Relaxed structures: C2/m NbTe2(20-1) on Fd-3m LiZn(111)

3 cells of NbTe2(20-1) on 7 of LiZn(111), with [1-32] along [2-31]; the film is strained by +3.0% and +1.1% in the plane and −1.6% along its normal. The learned potential PET-MAD placed the film on the substrate, for up to three pairs of terminations. DFT then relaxed up to 6 Å on each side of the interface, with the rest of the substrate held and the rest of the film rigid, and the same atoms of each slab alone.

The interface (56 Li, 18 Nb, 36 Te and 56 Zn atoms), relaxed in r2SCAN+rVV10:
166
Lattice="-2.1483 11.1631 0 -8.5933 -7.442 0 0 0 40.32" pbc="T T F"
Li -8.593 -7.437 7.434
Li -6.445 -3.716 7.434
Li -8.593 0.005 7.434
Li -4.297 0.005 7.434
Li -6.445 3.726 7.434
Li -2.148 3.726 7.434
Li -4.297 7.447 7.434
Zn -8.595 -2.479 8.63
Zn -4.298 -2.479 8.63
Zn -6.447 1.242 8.63
Zn -2.15 1.242 8.63
Zn -8.595 4.963 8.63
Zn -4.298 4.963 8.63
Zn -2.15 8.684 8.63
Zn -8.594 -4.96 9.099
Zn -6.446 -1.239 9.099
Zn -2.149 -1.239 9.099
Zn -8.594 2.482 9.099
Zn -4.297 2.482 9.099
Zn -6.446 6.203 9.099
Zn -2.149 6.203 9.099
Li -8.592 -7.441 10.104
Li -6.443 -3.72 10.104
Li -8.592 0.002 10.104
Li -4.295 0.002 10.104
Li -6.443 3.722 10.104
Li -2.147 3.722 10.104
Li -4.295 7.444 10.104
Li -8.591 -2.479 11.114
Li -4.295 -2.479 11.114
Li -6.443 1.242 11.114
Li -2.147 1.242 11.114
Li -8.591 4.962 11.114
Li -4.295 4.963 11.114
Li -2.147 8.683 11.114
Zn -8.593 -4.96 11.823
Zn -6.445 -1.24 11.823
Zn -2.148 -1.24 11.823
Zn -8.593 2.481 11.823
Zn -4.297 2.481 11.823
Zn -6.445 6.203 11.823
Zn -2.148 6.203 11.823
Zn -6.445 -3.721 12.727
Zn -8.593 0 12.727
Zn -4.297 0 12.727
Zn 0 0 12.727
Zn -6.445 3.721 12.727
Zn -2.148 3.721 12.727
Zn -4.297 7.442 12.727
Li -8.593 -2.481 13.604
Li -4.297 -2.481 13.604
Li -6.445 1.24 13.604
Li -2.148 1.24 13.604
Li -8.593 4.961 13.604
Li -4.297 4.961 13.604
Li -2.148 8.682 13.604
Li -8.593 -4.961 14.481
Li -6.445 -1.24 14.481
Li -2.148 -1.24 14.481
Li -8.593 2.481 14.481
Li -4.297 2.481 14.481
Li -6.445 6.202 14.481
Li -2.148 6.202 14.481
Zn -6.445 -3.721 15.358
Zn -8.593 0 15.358
Zn -4.297 0 15.358
Zn 0 0 15.358
Zn -6.445 3.721 15.358
Zn -2.148 3.721 15.358
Zn -4.297 7.442 15.358
Zn -2.153 8.676 16.11
Zn -8.576 -2.511 16.198
Zn -4.282 -2.485 16.169
Zn -6.446 1.241 16.21
Zn -2.129 1.218 16.19
Zn -8.579 4.952 16.164
Zn -4.279 4.965 16.243
Li -2.11 -1.285 17.046
Li -6.429 -1.24 17.01
Li -8.632 2.469 16.968
Li -4.282 2.471 16.989
Li -6.445 6.207 17.003
Li -2.097 6.218 16.984
Li -8.565 -5.003 17.063
Li -6.441 -3.702 18.023
Li -4.257 -0.024 17.989
Li -6.466 3.728 18.012
Li -0.015 -0.005 18.147
Li -2.128 3.728 18.057
Li -4.295 7.359 18.093
Li -8.524 0.011 18.178
Zn -2.119 8.65 18.595
Zn -4.287 -2.501 18.803
Zn -6.388 1.244 18.837
Zn -8.604 4.988 18.796
Zn -8.558 -2.478 18.885
Zn -2.151 1.198 18.91
Zn -4.313 4.907 18.929
Zn -8.614 2.505 19.434
Zn -2.054 -1.413 19.529
Zn -6.397 -1.213 19.5
Zn -4.3 2.44 19.474
Zn -6.507 6.2 19.494
Zn -2.107 6.259 19.471
Zn -8.614 -4.96 19.573
Li -4.102 -0.115 20.623
Li -6.399 -3.587 20.745
Li -6.467 3.752 20.752
Li -2.332 3.853 20.832
Li -4.428 6.527 21.094
Li -1.899 8.825 21.129
Li -7.397 0.659 21.275
Te -9.989 3.8 22.331
Te -4.346 8.947 22.289
Te -8.549 -3.857 22.41
Te -5.732 -1.32 22.4
Te -2.801 1.317 22.479
Te -7.036 6.153 22.49
Te -9.344 -0.067 22.999
Te -6.398 2.447 23.093
Te -3.49 4.987 23.061
Nb -6.524 -3.266 24.266
Nb -3.561 -0.786 24.29
Nb -0.679 1.645 24.339
Nb -8.245 4.362 24.334
Nb -5.107 7.148 24.279
Nb -2.444 9.487 24.255
Nb -6.902 -0.04 24.476
Nb -3.903 2.611 24.546
Nb -1.03 4.975 24.495
Te -8.595 2.037 25.829
Te -5.717 4.677 25.755
Te -2.787 7.085 25.826
Te -7.204 -5.292 26.228
Te -4.358 -2.761 26.16
Te -1.516 -0.314 26.206
Te -4.972 0.785 26.302
Te -7.777 -1.765 26.388
Te -2.014 3.238 26.399
Te -9.458 0.232 29.035
Te -6.593 2.713 29.035
Te -3.729 5.193 29.035
Te -10.039 3.797 29.104
Te -7.174 6.277 29.104
Te -4.31 8.758 29.104
Te -8.694 -3.536 29.592
Te -5.83 -1.055 29.592
Te -2.966 1.425 29.592
Nb -7.572 0.945 30.902
Nb -4.707 3.425 30.902
Nb -1.843 5.906 30.902
Nb -6.23 -3.489 31.033
Nb -3.366 -1.009 31.033
Nb -0.501 1.472 31.033
Nb -7.974 4.305 30.989
Nb -5.11 6.786 30.989
Nb -2.245 9.266 30.989
Te -7.97 -1.487 32.359
Te -5.105 0.993 32.359
Te -2.241 3.474 32.359
Te -7.22 -5.239 32.917
Te -4.356 -2.758 32.917
Te -1.491 -0.278 32.917
Te -8.751 2.311 32.874
Te -5.887 4.792 32.874
Te -3.022 7.272 32.874

The strained slab of C2/m NbTe2(20-1) alone (18 Nb and 36 Te atoms), relaxed in r2SCAN+rVV10:
54
Lattice="-2.1483 11.1631 0 -8.5933 -7.442 0 0 0 24" pbc="T T F"
Te -9.929 3.737 6.714
Te -7.064 6.216 6.716
Te -4.194 8.706 6.708
Te -8.384 -3.848 6.793
Te -5.516 -1.364 6.803
Te -2.651 1.121 6.785
Te -9.169 -0.04 7.326
Te -6.306 2.44 7.327
Te -3.439 4.923 7.328
Nb -8.037 4.442 8.617
Nb -5.165 6.94 8.606
Nb -2.306 9.406 8.617
Nb -6.304 -3.378 8.699
Nb -3.404 -0.863 8.694
Nb -0.564 1.589 8.699
Nb -6.703 0.004 8.775
Nb -3.833 2.496 8.768
Nb -0.98 4.965 8.77
Te -8.438 2.013 10.064
Te -5.572 4.496 10.059
Te -2.711 6.976 10.063
Te -7.081 -5.342 10.572
Te -4.215 -2.856 10.555
Te -7.667 -1.779 10.645
Te -1.347 -0.377 10.575
Te -4.796 0.709 10.642
Te -1.933 3.182 10.648
Te -9.316 0.114 13.332
Te -6.451 2.595 13.332
Te -3.587 5.075 13.332
Te -9.897 3.679 13.401
Te -7.032 6.159 13.401
Te -4.168 8.64 13.401
Te -8.552 -3.654 13.888
Te -5.688 -1.173 13.888
Te -2.823 1.307 13.888
Nb -7.43 0.827 15.199
Nb -4.565 3.307 15.199
Nb -1.701 5.788 15.199
Nb -6.088 -3.607 15.33
Nb -3.224 -1.127 15.33
Nb -0.359 1.354 15.33
Nb -7.832 4.187 15.286
Nb -4.968 6.668 15.286
Nb -2.103 9.148 15.286
Te -7.828 -1.605 16.655
Te -4.963 0.875 16.655
Te -2.099 3.356 16.655
Te -7.078 -5.357 17.214
Te -4.214 -2.876 17.214
Te -1.349 -0.396 17.214
Te -8.609 2.193 17.171
Te -5.745 4.673 17.171
Te -2.88 7.154 17.171
